Relaxed structures: I4/mcm CuAl2(110) on P21212 Pd7Se4(010)

7 cells of CuAl2(110) on 4 of Pd7Se4(010), with [1-10] along [101]; the film is strained by +3.9% and +0.7% in the plane and −1.7% along its normal. The learned potential PET-MAD placed the film on the substrate, for up to three pairs of terminations. DFT then relaxed up to 6 Å on each side of the interface, with the rest of the substrate held and the rest of the film rigid, and the same atoms of each slab alone.

The interface (Al84Cu42Pd84Se48), relaxed in r2SCAN+rVV10:
258
Lattice="5.3149 6.9878 0 -15.9448 6.9878 0 0 0 40.32" pbc="T T F"
Pd 0.593 1.115 6.871
Pd -10.037 8.103 6.871
Pd -4.722 8.103 6.871
Pd 0.593 8.103 6.871
Pd -11.416 5.773 7.322
Pd -6.101 5.773 7.322
Pd -0.786 5.773 7.322
Pd -11.416 12.761 7.322
Se -13.387 7.109 7.693
Se -8.072 7.109 7.693
Se -2.757 7.109 7.693
Se 2.558 7.109 7.693
Se -7.178 3.689 7.947
Se -1.863 3.689 7.947
Se -12.492 10.677 7.947
Se -7.177 10.677 7.947
Pd -4.556 3.623 8.144
Pd 0.759 3.623 8.144
Pd -9.871 10.611 8.144
Pd -4.556 10.61 8.144
Pd -1.075 1.47 8.896
Pd -11.704 8.457 8.896
Pd -6.389 8.457 8.896
Pd -1.075 8.457 8.896
Pd -9.697 6.243 9.299
Pd -4.382 6.243 9.299
Pd 0.932 6.243 9.299
Pd -9.697 13.231 9.299
Se -4.375 2.231 10.24
Se 0.94 2.231 10.24
Se -9.689 9.219 10.24
Se -4.375 9.219 10.24
Pd -7.97 4.105 10.287
Pd -2.655 4.105 10.287
Pd 2.66 4.105 10.287
Pd -7.97 11.093 10.287
Se -11.56 5.811 10.833
Se -6.245 5.811 10.833
Se -0.93 5.811 10.833
Se 4.385 5.811 10.833
Pd -13.278 7.606 10.893
Pd -7.964 7.606 10.893
Pd -2.649 7.606 10.893
Pd 2.666 7.606 10.893
Pd -0.851 2.591 11.781
Pd -11.48 9.578 11.781
Pd -6.166 9.578 11.781
Pd -0.851 9.578 11.781
Pd -9.838 4.814 12.262
Pd -4.523 4.814 12.262
Pd 0.792 4.814 12.262
Pd -9.838 11.802 12.262
Se -7.97 3.494 13.115
Se -2.655 3.494 13.115
Se -14.195 6.988 13.115
Pd -11.569 6.988 13.115
Se -8.88 6.988 13.115
Pd -6.254 6.988 13.115
Se -3.565 6.988 13.115
Pd -0.939 6.988 13.115
Se 1.75 6.988 13.115
Pd 4.376 6.988 13.115
Se -13.284 10.482 13.115
Se -7.969 10.482 13.115
Pd -4.523 2.174 13.968
Pd 0.792 2.174 13.968
Pd -9.838 9.162 13.968
Pd -4.523 9.162 13.968
Pd -6.176 4.378 14.481
Pd -0.861 4.378 14.481
Pd -11.491 11.366 14.481
Pd -6.176 11.366 14.481
Se -0.977 1.223 15.382
Pd -13.253 6.382 15.443
Pd -7.938 6.382 15.443
Pd -2.623 6.382 15.443
Pd 2.692 6.382 15.443
Se -11.607 8.21 15.382
Se -6.292 8.21 15.382
Se -0.977 8.21 15.382
Pd -2.692 2.888 15.936
Pd -13.322 9.876 15.936
Pd -8.007 9.876 15.936
Pd -2.692 9.876 15.936
Se -9.652 4.716 15.997
Se -4.338 4.716 15.997
Se 0.977 4.716 15.997
Se -9.652 11.704 15.997
Pd -9.722 7.842 16.842
Pd -15.107 7.884 16.876
Pd -4.455 7.763 16.966
Pd 0.837 7.827 16.991
Pd -6.135 5.598 17.42
Pd -11.358 5.634 17.499
Pd -0.809 5.713 17.528
Pd -11.452 12.718 17.46
Pd -4.504 10.331 18.013
Se -13.312 6.904 18.125
Se -7.075 10.386 18.131
Se -6.948 3.328 18.203
Pd -4.423 3.367 18.249
Se -1.83 3.502 18.215
Pd 0.878 3.517 18.241
Se -12.388 10.536 18.212
Pd -9.701 10.499 18.198
Se -7.984 6.934 18.276
Se 2.552 6.925 18.445
Se -2.664 6.974 18.495
Pd -11.475 8.226 18.883
Pd -0.855 1.34 19.076
Pd -6.154 8.281 19.198
Pd -4.496 5.899 19.657
Pd -9.676 13.076 19.662
Pd -0.949 8.225 19.856
Pd 0.834 5.991 19.974
Se 1.098 2.134 20.336
Se -9.77 9.249 20.374
Se -4.704 10.08 20.468
Pd -2.779 3.775 20.675
Al -2.331 9.993 20.721
Pd 2.644 4.088 20.81
Pd -8.299 7.174 20.805
Se -6.508 5.342 20.894
Pd -11.024 6.581 21.044
Se -7.878 11.78 21.034
Al -12.175 8.845 21.117
Se -4.291 1.88 21.316
Pd 3.151 7.343 21.386
Se -11.26 12.357 21.353
Se -0.964 5.244 21.61
Pd -4.282 7.776 21.678
Al -4.062 5.292 22.117
Al -1.787 7.609 22.262
Al 0.113 1.055 22.406
Al 1.51 5.828 22.432
Pd -9.299 4.649 22.541
Pd -13.465 7.183 22.505
Pd -8.122 9.484 22.527
Al -2.151 2.512 22.694
Al -6.72 7.281 22.72
Al -9.665 7.403 22.929
Al 2.178 3.167 23.037
Al -11.696 5.345 22.956
Al -5.489 9.64 22.986
Al -6.73 4.087 23.148
Al -9.439 11.945 23.101
Al -4.831 2.243 23.889
Al -0.356 4.326 24.098
Al -4.06 7.317 24.086
Al 4.13 6.288 24.27
Al -12.317 8.309 24.332
Cu -4.496 4.748 24.564
Cu -0.702 1.848 24.716
Al -8.537 5.413 24.681
Cu 0.113 6.798 24.677
Cu -1.758 8.267 24.724
Cu -10.072 9.371 24.701
Al -7.756 10.38 24.716
Cu 1.933 5.239 24.772
Cu -14.812 7.256 24.755
Cu -3.607 9.847 24.802
Cu -2.611 3.32 24.891
Cu -6.28 6.278 24.941
Cu -8.128 7.884 24.888
Cu -12.083 10.764 24.86
Cu -12.846 5.858 24.994
Cu -5.504 11.348 25.004
Al -2.202 5.809 25.513
Al 2.288 7.845 25.568
Al 1.538 2.779 25.696
Al -10.51 6.918 25.71
Al -5.784 8.718 25.715
Al -9.906 11.828 25.738
Al -6.595 3.668 25.754
Al -0.243 0.457 26.912
Al -1.124 3.216 26.924
Al -3.999 3.431 26.931
Al 3.392 5.194 26.93
Al 0.529 5.423 26.908
Al -4.814 6.165 26.924
Al -0.326 8.139 26.885
Al -3.166 8.4 26.898
Al -11.544 9.458 26.939
Al -9.371 4.207 27.02
Al -7.723 6.488 27.017
Al -13.272 7.278 26.962
Al -8.69 9.218 26.99
Al -7.027 11.458 27.052
Al 1.641 2.835 28.313
Al -6.711 3.833 28.313
Al -2.155 5.83 28.313
Al -10.507 6.828 28.313
Al 2.401 7.826 28.313
Al -5.951 8.825 28.313
Al -9.748 11.819 28.313
Cu -0.637 1.836 29.044
Cu -2.536 3.333 29.035
Cu -4.433 4.83 29.044
Cu 2.02 5.329 29.035
Cu -12.785 5.829 29.044
Cu -6.332 6.327 29.035
Cu 0.122 6.827 29.044
Cu -14.684 7.326 29.035
Cu -8.23 7.825 29.044
Cu -1.777 8.324 29.035
Cu -10.129 9.322 29.035
Cu -3.674 9.822 29.044
Cu -12.026 10.82 29.044
Cu -5.573 11.319 29.035
Al -4.813 2.336 29.746
Al -0.257 4.332 29.746
Al -8.609 5.33 29.746
Al 4.299 6.329 29.746
Al -4.053 7.327 29.746
Al -12.405 8.325 29.746
Al -7.85 10.322 29.746
Al 0.819 1.716 31.083
Al -2.09 1.952 31.083
Al 2.466 3.948 31.083
Al -2.978 4.711 31.083
Al -5.886 4.946 31.083
Al -11.33 5.709 31.083
Al 1.578 6.707 31.083
Al -1.331 6.943 31.083
Al -6.774 7.706 31.083
Al -9.682 7.941 31.083
Al -2.218 9.702 31.083
Al -5.127 9.938 31.083
Al -10.57 10.7 31.083
Al -8.923 12.932 31.083
Al -4.815 2.338 32.481
Al -0.259 4.335 32.481
Al -8.611 5.333 32.481
Al 4.296 6.331 32.481
Al -4.056 7.33 32.481
Al -12.408 8.328 32.481
Al -7.852 10.324 32.481
Cu -0.635 1.836 33.149
Cu -4.431 4.831 33.149
Cu -12.783 5.83 33.149
Cu 0.124 6.828 33.149
Cu -8.228 7.826 33.149
Cu -3.672 9.822 33.149
Cu -12.024 10.821 33.149
Cu -2.535 3.333 33.161
Cu 2.021 5.329 33.161
Cu -6.332 6.327 33.161
Cu -14.684 7.326 33.161
Cu -1.776 8.324 33.161
Cu -10.128 9.322 33.161
Cu -5.572 11.319 33.161
Al 1.642 2.836 33.557
Al -6.71 3.834 33.557
Al -2.154 5.831 33.557
Al -10.506 6.829 33.557
Al 2.402 7.827 33.557
Al -5.95 8.826 33.557
Al -9.747 11.82 33.557
